Relaxed crystal structures

Mn2AuGa (I4/mmm), relaxed in r2SCAN:
{"group": "I4/mmm", "cell": {"a": 4.112, "c": 7.456}, "sites": [["Mn", "4d", 0, 0.5, 0.25], ["Au", "2a", 0, 0, 0], ["Ga", "2b", 0, 0, 0.5]]}

Li3Mn8Ga5 (Pm-3m), relaxed in r2SCAN:
{"group": "Pm-3m", "cell": {"a": 6.145}, "sites": [["Mn", "8g", 0.2502, 0.2502, 0.2502], ["Li", "3d", 0.5, 0, 0], ["Ga", "1a", 0, 0, 0], ["Ga", "3c", 0, 0.5, 0.5], ["Ga", "1b", 0.5, 0.5, 0.5]]}
